Relaxed structures from a DFT study of N on O's site in amorphous Ga-Zn oxide (Ga:Zn = 1:1)

They can include metastable forms and reference structures, such as a clean host or a free molecule. Learned potentials proposed many of the starting structures, and made any amorphous part.

A periodic cell (Ga36NO89Zn36, charge -1), relaxed in r2SCAN:
162
Lattice="12.7133 0 0 0 12.7133 0 0 0 12.7133" pbc="T T T"
O 2.819 1.51 0.078
Zn 2.606 12.175 0.123
Ga 6.915 9.328 0.229
O 9.727 3.523 0.393
Ga 4.518 6.062 0.402
O 5.227 9.874 0.586
O 8.029 10.748 0.555
O 12.499 9.119 0.689
Zn 4.954 1.802 0.824
O 3.052 5.022 0.849
O 0.444 6.538 0.792
Ga 1.412 2.377 0.962
O 7.084 2.476 1.022
O 5.755 12.647 0.973
Ga 7.657 12.501 1.092
Zn 12.361 12.358 1.159
O 7.512 7.931 1.258
Ga 6.45 4.121 1.423
O 10.74 11.326 1.385
O 0.126 1.346 1.707
O 2.989 8.224 1.668
Zn 9.336 8.177 1.673
Zn 9.623 4.78 1.821
Zn 1.159 7.998 1.828
Ga 4.961 11.161 1.891
O 3.145 11.421 1.861
O 10.342 6.56 2.08
O 4.893 3.302 2.156
O 5.142 6.389 2.156
Ga 11.736 9.836 2.293
O 1.967 3.04 2.588
O 7.617 4.936 2.598
Ga 3.246 4.309 2.744
Zn 6.962 6.826 2.715
O 0.224 11.141 2.66
O 8.197 12.688 2.802
Ga 3.814 7.366 3.041
O 10.001 9.44 3.039
Zn 9.723 11.575 3.121
O 12.561 8.293 3.293
O 6.03 10.768 3.301
Ga 1.895 11.296 3.286
O 2.766 5.94 3.543
Ga 11.46 6.777 3.517
Zn 0.806 1.657 3.609
O 9.89 3.869 3.558
O 12.465 5.275 3.78
Ga 5.324 2.49 3.858
O 4.984 0.735 3.974
Zn 6.701 12.476 4.037
O 1.899 0.17 4.136
Ga 8.181 3.939 4.215
O 4.528 8.417 4.334
O 2.017 9.733 4.298
O 7.055 2.506 4.435
O 7.555 7.68 4.423
Zn 6.309 9.245 4.384
O 4.065 3.655 4.483
Ga 11.486 3.87 4.464
Zn 9.43 8.573 4.73
Zn 1.364 5.673 4.807
O 10.473 12.043 4.81
N 12.35 2.31 4.985
Zn 0.444 8.871 5.149
Zn 3.463 0.347 5.158
Zn 10.906 1.09 5.153
O 10.745 7.227 5.157
Ga 3.497 9.617 5.324
O 7.883 4.893 5.689
O 3.895 11.3 5.838
Ga 7.367 6.574 5.952
O 7.05 12.385 6.01
O 9.407 2.084 6.08
Ga 3.272 3.429 6.107
O 1.739 4.334 6.101
O 0.878 7.104 6.123
Zn 7.562 1.579 6.192
O 9.434 9.737 6.227
Zn 11.064 10.904 6.218
O 11.25 4.519 6.298
O 6.255 9.613 6.325
O 12.676 9.973 6.631
O 3.174 1.639 6.668
Zn 0.276 3.209 6.693
Zn 11.561 6.403 6.69
O 5.601 6.665 6.735
Zn 8.052 10.936 6.765
Zn 5.493 11.471 6.818
O 3.436 8.599 6.922
Ga 10.1 3.379 7.152
Ga 5.287 8.425 7.327
O 4.545 3.851 7.38
Ga 2.142 7.36 7.437
O 8.279 7.042 7.451
O 6.82 2.054 7.93
Zn 9.059 8.679 7.898
O 11.476 2.269 7.953
Ga 4.913 5.495 8.008
O 10.786 11.833 8.03
Zn 4.964 2.119 8.13
Zn 0.977 10.344 8.195
Zn 2.266 1.096 8.286
O 3.122 6.064 8.402
O 9.002 3.967 8.485
O 1.05 3.664 8.648
O 8.112 10.269 8.61
O 11.65 6.285 8.663
O 5.166 11.077 8.677
O 2.055 11.84 8.745
Ga 10.721 0.781 8.766
Zn 7.935 5.652 8.752
O 1.238 8.289 8.769
O 10.647 8.908 9.003
O 5.629 8.526 9.096
Ga 8.027 2.548 9.191
O 4.022 0.987 9.313
Ga 12.168 7.928 9.283
O 8.994 0.963 9.445
Ga 2.33 4.682 9.502
O 6.045 5.49 9.485
Ga 10.855 10.661 9.454
Ga 3.744 11.81 9.518
Ga 6.586 10.111 9.61
Ga 12.613 2.613 9.696
O 12.643 10.637 10.01
Ga 10.703 5.421 10.081
O 11.835 0.946 10.203
O 1.598 1.565 10.152
O 9.059 6.256 10.164
O 3.686 3.707 10.299
O 11.278 3.691 10.36
Zn 5.775 7.244 10.514
Zn 0.65 12.507 10.492
Zn 2.005 7.649 10.659
O 6.871 11.643 10.724
Ga 8.521 12.411 10.744
O 7.56 3.134 10.844
Ga 3.342 1.947 10.922
O 1.73 5.785 10.873
O 9.907 11.239 10.892
Zn 5.668 3.841 10.954
O 12.585 8.136 11.056
Zn 8.861 7.758 11.214
O 7.144 8.718 11.175
O 3.801 11.837 11.34
O 2.264 9.319 11.488
O 5.133 1.897 11.602
Zn 5.533 12.664 11.604
Ga 0.527 9.889 11.747
O 11.152 5.837 11.841
O 4.342 7.29 11.796
O 8.491 0.664 12.349
Zn 11.419 3.908 12.323
O 0.77 11.706 12.322
Ga 8.35 2.536 12.421
O 10.06 8.459 12.522
O 0.62 3.635 12.566
O 5.903 4.946 12.591
Ga 11.733 7.407 12.58
Zn 9.871 10.447 12.648
Ga 1.445 5.285 12.652
Zn 3.664 8.985 12.708

A periodic cell (Ga36NO89Zn36, charge -1), relaxed in HSE06:
162
Lattice="12.7133 0 0 0 12.7133 0 0 0 12.7133" pbc="T T T"
Zn 3.669 8.955 0.009
O 2.804 1.516 0.068
Zn 2.61 12.183 0.123
Ga 6.914 9.318 0.23
O 9.727 3.518 0.39
Ga 4.524 6.051 0.414
O 8.026 10.739 0.541
O 5.23 9.87 0.58
O 12.498 9.123 0.673
Zn 4.972 1.797 0.826
O 0.45 6.548 0.773
O 3.053 5.026 0.858
Ga 1.406 2.379 0.961
O 7.085 2.476 1.02
O 5.761 12.637 0.971
Ga 7.659 12.484 1.089
Zn 12.362 12.357 1.152
O 7.519 7.932 1.264
Ga 6.45 4.112 1.431
O 10.744 11.321 1.38
O 0.121 1.347 1.699
O 2.987 8.22 1.689
Zn 9.348 8.161 1.669
Zn 9.618 4.756 1.84
Zn 1.155 8.003 1.817
Ga 4.961 11.151 1.882
O 3.15 11.425 1.861
O 10.326 6.54 2.107
O 4.899 3.295 2.164
O 5.144 6.392 2.16
Ga 11.738 9.835 2.281
O 1.97 3.035 2.581
O 7.61 4.927 2.602
O 0.238 11.127 2.632
Ga 3.247 4.298 2.745
Zn 6.967 6.821 2.714
O 8.19 12.665 2.797
Ga 3.814 7.352 3.047
O 10.013 9.432 3.029
Zn 9.736 11.583 3.118
O 12.559 8.293 3.284
O 6.015 10.757 3.296
Ga 1.895 11.297 3.279
O 2.777 5.924 3.548
Ga 11.459 6.784 3.52
Zn 0.798 1.654 3.603
O 9.874 3.856 3.581
O 12.451 5.281 3.796
Ga 5.327 2.489 3.865
O 4.984 0.741 3.977
Zn 6.688 12.46 4.033
O 1.894 0.166 4.128
Ga 8.165 3.95 4.224
O 4.51 8.409 4.34
O 2.016 9.745 4.3
O 7.051 2.515 4.449
O 7.548 7.687 4.426
Zn 6.286 9.24 4.392
O 4.064 3.644 4.482
Ga 11.476 3.873 4.47
Zn 9.433 8.577 4.726
Zn 1.366 5.664 4.806
O 10.522 12.043 4.788
N 12.341 2.318 4.979
Zn 0.45 8.871 5.147
Zn 3.454 0.346 5.151
Zn 10.89 1.1 5.159
O 10.755 7.24 5.159
Ga 3.49 9.617 5.324
O 7.848 4.912 5.68
O 3.893 11.298 5.827
Ga 7.354 6.591 5.957
O 7.044 12.379 6.006
O 9.407 2.065 6.114
Ga 3.28 3.434 6.108
O 1.746 4.327 6.098
O 0.892 7.103 6.121
Zn 7.558 1.572 6.202
O 9.429 9.75 6.216
Zn 11.063 10.913 6.225
O 11.237 4.513 6.304
O 6.241 9.612 6.332
O 12.683 9.984 6.623
O 3.183 1.647 6.667
Zn 0.275 3.213 6.679
Zn 11.57 6.395 6.682
O 5.595 6.68 6.75
Zn 8.038 10.929 6.767
Zn 5.482 11.468 6.813
O 3.432 8.604 6.922
Ga 10.107 3.365 7.166
Ga 5.276 8.434 7.34
O 4.547 3.864 7.377
Ga 2.146 7.361 7.437
O 8.27 7.053 7.45
O 6.812 2.036 7.942
Zn 9.065 8.688 7.888
O 11.485 2.264 7.961
Ga 4.913 5.501 8.013
O 10.797 11.847 8.041
Zn 4.956 2.128 8.124
Zn 0.981 10.357 8.184
Zn 2.273 1.09 8.283
O 3.121 6.064 8.401
O 8.987 3.948 8.476
O 8.101 10.264 8.606
O 1.06 3.668 8.651
O 11.654 6.304 8.661
O 5.167 11.098 8.678
O 2.066 11.844 8.734
Ga 10.721 0.788 8.781
Zn 7.949 5.652 8.751
O 1.241 8.29 8.762
O 10.666 8.93 8.974
O 5.607 8.551 9.107
Ga 8.021 2.537 9.193
O 4.02 0.996 9.317
Ga 12.17 7.946 9.268
O 8.996 0.961 9.454
Ga 2.334 4.683 9.506
O 6.047 5.504 9.479
Ga 10.867 10.67 9.455
Ga 3.744 11.822 9.516
Ga 6.579 10.124 9.601
Ga 12.618 2.62 9.687
O 12.651 10.645 10.011
O 1.595 1.569 10.143
Ga 10.726 5.439 10.08
O 11.832 0.963 10.211
O 9.079 6.255 10.157
O 3.687 3.703 10.296
O 11.296 3.712 10.348
Zn 5.769 7.254 10.514
Zn 0.643 12.52 10.499
Zn 1.987 7.653 10.646
O 6.875 11.644 10.72
Ga 8.523 12.408 10.748
O 7.559 3.116 10.846
Ga 3.338 1.947 10.922
O 1.748 5.783 10.88
O 9.909 11.238 10.886
Zn 5.669 3.834 10.969
O 12.584 8.149 11.038
Zn 8.849 7.733 11.239
O 7.145 8.702 11.183
O 3.796 11.843 11.332
O 2.264 9.305 11.506
O 5.124 1.892 11.607
Zn 5.53 12.657 11.604
Ga 0.541 9.896 11.744
O 11.159 5.846 11.837
O 4.355 7.277 11.815
Zn 11.415 3.913 12.31
O 0.776 11.708 12.316
O 8.487 0.658 12.352
Ga 8.351 2.529 12.424
O 10.067 8.449 12.524
O 0.617 3.646 12.583
O 5.902 4.935 12.606
Ga 11.747 7.417 12.56
Zn 9.869 10.442 12.644
Ga 1.451 5.285 12.655
